Relaxed structures from a DFT study of AlHCl adsorbed on Al-terminated θ-CuAl2(001)

They can include metastable forms and reference structures, such as a clean host or a free molecule. Learned potentials proposed many of the starting structures, and made any amorphous part.

A slab (Al65ClCu24H), relaxed in rev-vdW-DF2 with the first 48 atoms held:
91
Lattice="12.0884 0 0 0 12.0884 0 0 0 25" pbc="T T F"
Al 3.979 0.957 6
Al 10.023 0.957 6
Al 0.957 2.065 6
Al 7.001 2.065 6
Al 5.088 3.979 6
Al 11.132 3.979 6
Al 2.065 5.088 6
Al 8.11 5.088 6
Al 3.979 7.001 6
Al 10.023 7.001 6
Al 0.957 8.11 6
Al 7.001 8.11 6
Al 5.088 10.023 6
Al 11.132 10.023 6
Al 2.065 11.132 6
Al 8.11 11.132 6
Cu 0 0 7.218
Cu 6.044 0 7.218
Cu 3.022 3.022 7.218
Cu 9.066 3.022 7.218
Cu 0 6.044 7.218
Cu 6.044 6.044 7.218
Cu 3.022 9.066 7.218
Cu 9.066 9.066 7.218
Al 2.065 0.957 8.435
Al 8.11 0.957 8.435
Al 5.088 2.065 8.435
Al 11.132 2.065 8.435
Al 0.957 3.979 8.435
Al 7.001 3.979 8.435
Al 3.979 5.088 8.435
Al 10.023 5.088 8.435
Al 2.065 7.001 8.435
Al 8.11 7.001 8.435
Al 5.088 8.11 8.435
Al 11.132 8.11 8.435
Al 0.957 10.023 8.435
Al 7.001 10.023 8.435
Al 3.979 11.132 8.435
Al 10.023 11.132 8.435
Cu 0 0 9.653
Cu 6.044 0 9.653
Cu 3.022 3.022 9.653
Cu 9.066 3.022 9.653
Cu 0 6.044 9.653
Cu 6.044 6.044 9.653
Cu 3.022 9.066 9.653
Cu 9.066 9.066 9.653
Al 4.02 1.004 10.845
Al 10.002 0.95 10.812
Al 0.941 2.077 10.801
Al 11.133 3.955 10.799
Al 8.063 5.046 10.845
Al 2.071 5.097 10.828
Al 3.97 6.995 10.828
Al 9.979 6.964 10.803
Al 0.935 8.132 10.808
Al 6.99 8.125 10.801
Al 5.112 10.022 10.799
Al 11.132 10.023 10.835
Al 2.103 11.175 10.803
Al 8.116 11.153 10.812
Al 6.99 2.077 10.921
Al 5.115 3.951 10.867
Cu 6.059 0.034 12.135
Cu 3.014 3.039 12.13
Cu 9.033 3.008 12.135
Cu 12.074 6.041 12.116
Cu 6.028 6.052 12.131
Cu 3.026 9.082 12.117
Cu 9.073 9.074 12.121
Cu 12.081 12.082 12.121
Al 2.045 0.925 13.094
Al 11.108 2.052 13.132
Al 0.873 3.925 13.091
Al 10.023 5.111 13.093
Al 3.909 5.157 13.1
Al 2.063 7.004 13.11
Al 8.14 7.023 13.094
Al 11.166 8.138 13.093
Al 5.143 8.194 13.09
Al 0.928 9.988 13.093
Al 7.015 10.048 13.133
Al 3.958 11.132 13.094
Al 9.922 11.233 13.072
Al 8.076 0.991 13.331
Al 4.687 1.741 13.445
Al 7.327 4.382 13.447
H 7.624 1.449 14.948
Al 6.388 2.68 15.156
Cl 6.156 2.908 17.265

A slab (Al65ClCu24H), relaxed in rev-vdW-DF2 with the first 48 atoms held:
91
Lattice="12.0884 0 0 0 12.0884 0 0 0 25" pbc="T T F"
Al 3.979 0.957 6
Al 10.023 0.957 6
Al 0.957 2.065 6
Al 7.001 2.065 6
Al 5.088 3.979 6
Al 11.132 3.979 6
Al 2.065 5.088 6
Al 8.11 5.088 6
Al 3.979 7.001 6
Al 10.023 7.001 6
Al 0.957 8.11 6
Al 7.001 8.11 6
Al 5.088 10.023 6
Al 11.132 10.023 6
Al 2.065 11.132 6
Al 8.11 11.132 6
Cu 0 0 7.218
Cu 6.044 0 7.218
Cu 3.022 3.022 7.218
Cu 9.066 3.022 7.218
Cu 0 6.044 7.218
Cu 6.044 6.044 7.218
Cu 3.022 9.066 7.218
Cu 9.066 9.066 7.218
Al 2.065 0.957 8.435
Al 8.11 0.957 8.435
Al 5.088 2.065 8.435
Al 11.132 2.065 8.435
Al 0.957 3.979 8.435
Al 7.001 3.979 8.435
Al 3.979 5.088 8.435
Al 10.023 5.088 8.435
Al 2.065 7.001 8.435
Al 8.11 7.001 8.435
Al 5.088 8.11 8.435
Al 11.132 8.11 8.435
Al 0.957 10.023 8.435
Al 7.001 10.023 8.435
Al 3.979 11.132 8.435
Al 10.023 11.132 8.435
Cu 0 0 9.653
Cu 6.044 0 9.653
Cu 3.022 3.022 9.653
Cu 9.066 3.022 9.653
Cu 0 6.044 9.653
Cu 6.044 6.044 9.653
Cu 3.022 9.066 9.653
Cu 9.066 9.066 9.653
Al 3.955 0.924 10.785
Al 10.007 0.954 10.82
Al 0.954 2.082 10.815
Al 6.98 2.078 10.814
Al 5.077 3.976 10.823
Al 11.143 3.978 10.821
Al 2.076 5.099 10.783
Al 8.102 5.103 10.823
Al 3.967 6.994 10.85
Al 9.998 6.997 10.805
Al 6.969 8.129 10.779
Al 5.071 10.012 10.827
Al 11.157 10.006 10.798
Al 8.117 11.141 10.818
Al 0.971 8.113 10.877
Al 2.073 11.094 10.881
Cu 12.084 0.056 12.123
Cu 3.015 2.995 12.105
Cu 9.057 3.034 12.13
Cu 6.006 6.038 12.14
Cu 12.054 6.059 12.122
Cu 9.041 9.077 12.105
Cu 6.051 12.08 12.114
Cu 3.025 8.997 12.16
Al 6.905 9.935 13.039
Al 2.168 0.875 13.05
Al 8.154 0.919 13.093
Al 5.079 2.045 13.111
Al 11.197 2.181 13.085
Al 6.927 3.913 13.089
Al 0.99 4.021 13.13
Al 3.878 5.099 13.073
Al 9.935 5.159 13.086
Al 8.076 7.018 13.103
Al 11.125 8.166 13.065
Al 10.007 11.153 13.105
Al 1.978 6.907 13.245
Al 0.802 10.135 13.234
Al 5.109 8.037 13.298
Al 4.058 11.111 13.258
Al 2.737 9.146 14.704
H 1.835 7.63 14.838
Cl 4.574 7.945 15.632

A slab (Al65ClCu24H), relaxed in rev-vdW-DF2 with the first 48 atoms held:
91
Lattice="12.0884 0 0 0 12.0884 0 0 0 25" pbc="T T F"
Al 3.979 0.957 6
Al 10.023 0.957 6
Al 0.957 2.065 6
Al 7.001 2.065 6
Al 5.088 3.979 6
Al 11.132 3.979 6
Al 2.065 5.088 6
Al 8.11 5.088 6
Al 3.979 7.001 6
Al 10.023 7.001 6
Al 0.957 8.11 6
Al 7.001 8.11 6
Al 5.088 10.023 6
Al 11.132 10.023 6
Al 2.065 11.132 6
Al 8.11 11.132 6
Cu 0 0 7.218
Cu 6.044 0 7.218
Cu 3.022 3.022 7.218
Cu 9.066 3.022 7.218
Cu 0 6.044 7.218
Cu 6.044 6.044 7.218
Cu 3.022 9.066 7.218
Cu 9.066 9.066 7.218
Al 2.065 0.957 8.435
Al 8.11 0.957 8.435
Al 5.088 2.065 8.435
Al 11.132 2.065 8.435
Al 0.957 3.979 8.435
Al 7.001 3.979 8.435
Al 3.979 5.088 8.435
Al 10.023 5.088 8.435
Al 2.065 7.001 8.435
Al 8.11 7.001 8.435
Al 5.088 8.11 8.435
Al 11.132 8.11 8.435
Al 0.957 10.023 8.435
Al 7.001 10.023 8.435
Al 3.979 11.132 8.435
Al 10.023 11.132 8.435
Cu 0 0 9.653
Cu 6.044 0 9.653
Cu 3.022 3.022 9.653
Cu 9.066 3.022 9.653
Cu 0 6.044 9.653
Cu 6.044 6.044 9.653
Cu 3.022 9.066 9.653
Cu 9.066 9.066 9.653
Al 3.945 0.94 10.795
Al 0.948 2.077 10.789
Al 5.108 3.941 10.782
Al 11.149 3.961 10.818
Al 2.071 5.085 10.818
Al 8.13 5.092 10.822
Al 3.964 6.985 10.815
Al 10.013 6.987 10.794
Al 0.941 8.12 10.817
Al 6.991 8.12 10.811
Al 5.09 10.001 10.826
Al 11.131 10.016 10.814
Al 2.054 11.14 10.823
Al 8.124 11.158 10.797
Al 10.004 0.982 10.91
Al 7.029 2.031 10.875
Cu 3.032 3.017 12.102
Cu 0.017 6.037 12.12
Cu 6.047 6.053 12.113
Cu 3.014 9.06 12.132
Cu 9.065 9.051 12.102
Cu 5.969 12.051 12.108
Cu 12.055 12.078 12.139
Cu 9.092 3.032 12.18
Al 2.019 0.995 13.132
Al 5.069 2.046 13.103
Al 0.948 3.935 13.084
Al 6.868 3.945 13.072
Al 3.977 5.09 13.098
Al 10.023 5.163 13.116
Al 2.121 6.946 13.094
Al 8.141 6.974 13.095
Al 11.137 8.107 13.106
Al 5.137 8.156 13.092
Al 0.901 9.965 13.102
Al 7.001 10 13.117
Al 3.847 11.195 13.085
Al 9.929 11.153 13.061
Al 11.249 2.049 13.244
Al 7.885 0.777 13.313
Al 8.981 2.624 14.663
H 10.544 1.873 14.852
Cl 8.87 3.983 16.323

A slab (Al65ClCu24H), relaxed in rev-vdW-DF2 with the first 48 atoms held:
91
Lattice="12.0884 0 0 0 12.0884 0 0 0 25" pbc="T T F"
Al 3.979 0.957 6
Al 10.023 0.957 6
Al 0.957 2.065 6
Al 7.001 2.065 6
Al 5.088 3.979 6
Al 11.132 3.979 6
Al 2.065 5.088 6
Al 8.11 5.088 6
Al 3.979 7.001 6
Al 10.023 7.001 6
Al 0.957 8.11 6
Al 7.001 8.11 6
Al 5.088 10.023 6
Al 11.132 10.023 6
Al 2.065 11.132 6
Al 8.11 11.132 6
Cu 0 0 7.218
Cu 6.044 0 7.218
Cu 3.022 3.022 7.218
Cu 9.066 3.022 7.218
Cu 0 6.044 7.218
Cu 6.044 6.044 7.218
Cu 3.022 9.066 7.218
Cu 9.066 9.066 7.218
Al 2.065 0.957 8.435
Al 8.11 0.957 8.435
Al 5.088 2.065 8.435
Al 11.132 2.065 8.435
Al 0.957 3.979 8.435
Al 7.001 3.979 8.435
Al 3.979 5.088 8.435
Al 10.023 5.088 8.435
Al 2.065 7.001 8.435
Al 8.11 7.001 8.435
Al 5.088 8.11 8.435
Al 11.132 8.11 8.435
Al 0.957 10.023 8.435
Al 7.001 10.023 8.435
Al 3.979 11.132 8.435
Al 10.023 11.132 8.435
Cu 0 0 9.653
Cu 6.044 0 9.653
Cu 3.022 3.022 9.653
Cu 9.066 3.022 9.653
Cu 0 6.044 9.653
Cu 6.044 6.044 9.653
Cu 3.022 9.066 9.653
Cu 9.066 9.066 9.653
Al 3.973 0.96 10.818
Al 10.003 0.952 10.822
Al 0.936 2.103 10.782
Al 6.984 2.083 10.818
Al 5.096 3.967 10.789
Al 2.099 5.104 10.796
Al 3.99 6.992 10.823
Al 10.008 6.975 10.798
Al 0.955 8.131 10.826
Al 7.002 8.116 10.814
Al 5.103 10.012 10.817
Al 11.142 10.012 10.811
Al 2.08 11.147 10.815
Al 8.12 11.145 10.794
Al 11.104 4.014 10.876
Al 8.129 5.062 10.91
Cu 6.027 0.007 12.12
Cu 3.012 3.027 12.102
Cu 0.075 6.081 12.108
Cu 6.078 6.053 12.139
Cu 3.03 9.072 12.132
Cu 9.068 9.082 12.102
Cu 12.086 12.079 12.113
Cu 9.041 3.012 12.18
Al 8.11 0.881 13.115
Al 2.066 0.955 13.099
Al 5.096 2.109 13.084
Al 11.264 2.097 13.073
Al 0.974 3.997 13.103
Al 4.025 5.049 13.133
Al 2.197 6.938 13.085
Al 8.204 6.98 13.061
Al 11.132 8.132 13.117
Al 5.143 8.167 13.102
Al 0.908 9.976 13.092
Al 6.996 10.025 13.105
Al 3.922 11.187 13.093
Al 9.992 11.158 13.095
Al 6.884 3.994 13.245
Al 10.247 5.268 13.314
Al 9.154 3.42 14.664
H 7.588 4.168 14.852
Cl 9.272 2.068 16.33

A slab (Al65ClCu24H), relaxed in rev-vdW-DF2 with the first 48 atoms held:
91
Lattice="12.0884 0 0 0 12.0884 0 0 0 25" pbc="T T F"
Al 3.979 0.957 6
Al 10.023 0.957 6
Al 0.957 2.065 6
Al 7.001 2.065 6
Al 5.088 3.979 6
Al 11.132 3.979 6
Al 2.065 5.088 6
Al 8.11 5.088 6
Al 3.979 7.001 6
Al 10.023 7.001 6
Al 0.957 8.11 6
Al 7.001 8.11 6
Al 5.088 10.023 6
Al 11.132 10.023 6
Al 2.065 11.132 6
Al 8.11 11.132 6
Cu 0 0 7.218
Cu 6.044 0 7.218
Cu 3.022 3.022 7.218
Cu 9.066 3.022 7.218
Cu 0 6.044 7.218
Cu 6.044 6.044 7.218
Cu 3.022 9.066 7.218
Cu 9.066 9.066 7.218
Al 2.065 0.957 8.435
Al 8.11 0.957 8.435
Al 5.088 2.065 8.435
Al 11.132 2.065 8.435
Al 0.957 3.979 8.435
Al 7.001 3.979 8.435
Al 3.979 5.088 8.435
Al 10.023 5.088 8.435
Al 2.065 7.001 8.435
Al 8.11 7.001 8.435
Al 5.088 8.11 8.435
Al 11.132 8.11 8.435
Al 0.957 10.023 8.435
Al 7.001 10.023 8.435
Al 3.979 11.132 8.435
Al 10.023 11.132 8.435
Cu 0 0 9.653
Cu 6.044 0 9.653
Cu 3.022 3.022 9.653
Cu 9.066 3.022 9.653
Cu 0 6.044 9.653
Cu 6.044 6.044 9.653
Cu 3.022 9.066 9.653
Cu 9.066 9.066 9.653
Al 10.03 0.936 10.807
Al 1.005 2.022 10.848
Al 6.998 2.078 10.826
Al 11.177 3.939 10.802
Al 5.1 3.976 10.827
Al 2.081 5.107 10.797
Al 8.129 5.107 10.807
Al 3.958 7.008 10.808
Al 10.019 6.997 10.826
Al 0.948 8.13 10.81
Al 6.961 8.155 10.802
Al 11.153 10.014 10.81
Al 5.044 10.071 10.847
Al 8.129 11.147 10.797
Al 3.952 0.93 10.868
Al 2.078 11.144 10.924
Cu 6.057 0.023 12.121
Cu 3.045 3.034 12.121
Cu 9.089 3.014 12.12
Cu 12.083 6.038 12.116
Cu 6.037 6.067 12.12
Cu 2.997 9.104 12.144
Cu 9.06 9.061 12.116
Cu 0.037 12.063 12.144
Al 8.191 0.9 13.091
Al 5.166 2.144 13.095
Al 11.153 2.085 13.099
Al 0.941 3.99 13.094
Al 7.013 3.991 13.113
Al 9.989 5.115 13.088
Al 3.922 5.169 13.091
Al 2.048 7.018 13.128
Al 8.138 6.966 13.088
Al 5.108 8.132 13.098
Al 11.204 8.181 13.062
Al 7.013 10.008 13.095
Al 10.04 11.114 13.128
Al 0.957 10.022 13.323
Al 1.792 1.303 13.42
Al 4.325 10.858 13.42
Al 2.954 12.02 15.296
Cl 1.324 10.39 15.643
H 3.441 0.418 16.733
